Relaxed crystal structures

K2NiPtF6 (P4/m), relaxed in r2SCAN+U:
{"group": "P4/m", "cell": {"a": 5.828, "c": 4.261}, "sites": [["K", "2f", 0, 0.5, 0.5], ["Ni", "1a", 0, 0, 0], ["Pt", "1c", 0.5, 0.5, 0], ["F", "4j", 0.1926, 0.2792, 0], ["F", "1b", 0, 0, 0.5], ["F", "1d", 0.5, 0.5, 0.5]]}

K2NiPdF6 (I4/m), relaxed in r2SCAN+U:
{"group": "I4/m", "cell": {"a": 5.823, "c": 8.312}, "sites": [["K", "4d", 0, 0.5, 0.25], ["Ni", "2a", 0, 0, 0], ["Pd", "2b", 0, 0, 0.5], ["F", "4e", 0, 0, 0.2398], ["F", "8h", 0.2109, 0.2683, 0]]}
